Relaxed surfaces of LiNbS2 (P63/mmc)

Miller indices refer to the conventional cell with roughly a = 3.3 Å, c = 13.0 Å. A slab's termination, or an adsorbate's site, needn't be the most stable one. Unless it was free, the lattice is the bulk crystal's, which may come from another functional.

A (0001) slab (4 Li, 4 Nb and 8 S atoms), relaxed in r2SCAN+rVV10:
16
Lattice="3.3592 0 0 0 5.8183 0 0 0 27.6483" pbc="T T F"
Li 0 5.786 7.922
S 1.68 1.013 9.027
S 0 3.841 9.031
Nb 0 1.948 10.61
Nb 1.68 4.843 10.595
S 1.68 0.966 12.184
S 0 3.885 12.183
Li 0 0.003 13.838
Li 1.68 2.906 13.811
S 0 1.943 15.465
S 1.68 4.842 15.465
Nb 1.68 0.961 17.038
Nb 0 3.885 17.054
S 0 1.897 18.621
S 1.68 4.887 18.617
Li 1.68 2.942 19.726

A (0001) slab (8 Li, 8 Nb and 16 S atoms), relaxed in r2SCAN+rVV10 with the first 18 atoms held:
32
Lattice="3.3592 0 0 0 5.8183 0 0 0 40.5166" pbc="T T F"
Li 0 0 13.824
Li 1.68 2.909 13.824
S 0 1.939 15.463
S 1.68 4.849 15.463
Nb 1.68 0.97 17.041
Nb 0 3.879 17.041
S 0 1.939 18.619
S 1.68 4.849 18.619
Li 0 0 20.258
Li 1.68 2.909 20.258
S 1.68 0.97 21.898
S 0 3.879 21.898
Nb 0 1.939 23.475
Nb 1.68 4.849 23.475
S 1.68 0.97 25.053
S 0 3.879 25.053
Li 0 0 26.692
Li 1.68 2.909 26.692
Li 0 5.786 7.922
S 1.68 1.013 9.027
S 0 3.841 9.031
Nb 0 1.948 10.61
Nb 1.68 4.843 10.595
S 1.68 0.966 12.184
S 0 3.885 12.183
S 0 1.943 28.333
S 1.68 4.842 28.334
Nb 1.68 0.961 29.906
Nb 0 3.885 29.922
S 0 1.897 31.49
S 1.68 4.887 31.485
Li 1.68 2.942 32.594
